Relaxed structures from a DFT study of the gas-phase reaction CH3CH2SH + Si(OCH3)(OSiH3)3 → Si(OH)(OSiH3)3 + CH3CH2SCH3; second reactant: a molecular model of a methoxy group, surface modeled: silica

They can include metastable forms and fragments. Learned potentials proposed many of the starting structures.

A free molecule (3 C, 8 H and 1 S atoms, singlet), relaxed in ωB97X-D3(BJ):
12
pbc="F F F"
C -1.319 -0.2 0.76
H -1.888 0.216 1.607
H -0.596 -0.922 1.17
H -2.015 -0.751 0.11
C -0.62 0.912 -0.015
H 0.069 1.479 0.633
H -1.355 1.634 -0.403
S 0.287 0.36 -1.474
C 1.638 -0.54 -0.702
H 1.287 -1.435 -0.169
H 2.198 0.107 -0.01
H 2.314 -0.859 -1.508

The products' complex (3 C, 18 H, 4 O, 1 S and 4 Si atoms, singlet), relaxed in ωB97X-D3(BJ):
30
pbc="F F F"
C 1.3 2.307 2.018
H 0.63 1.56 2.47
H 1.116 3.276 2.506
H 2.337 2.009 2.235
C 1.082 2.397 0.512
H 1.765 3.133 0.059
H 1.266 1.426 0.027
S -0.616 2.904 0.159
H -1.581 0.897 0.498
C -0.608 2.76 -1.633
H 0.112 3.463 -2.077
H -1.617 3.011 -1.988
H -0.363 1.733 -1.938
O -1.8 -0.056 0.468
Si -0.581 -1.097 0.25
O -1.23 -2.581 0.162
Si -2.761 -3.179 0.273
H -2.671 -4.65 0.106
H -3.347 -2.862 1.598
H -3.614 -2.61 -0.8
O 0.247 -0.811 -1.13
Si 0.164 -1.454 -2.642
H 1.008 -2.671 -2.728
H -1.24 -1.799 -2.983
H 0.668 -0.432 -3.593
O 0.498 -1.008 1.46
Si 2.096 -1.344 1.632
H 2.444 -1.183 3.064
H 2.912 -0.405 0.82
H 2.384 -2.734 1.195
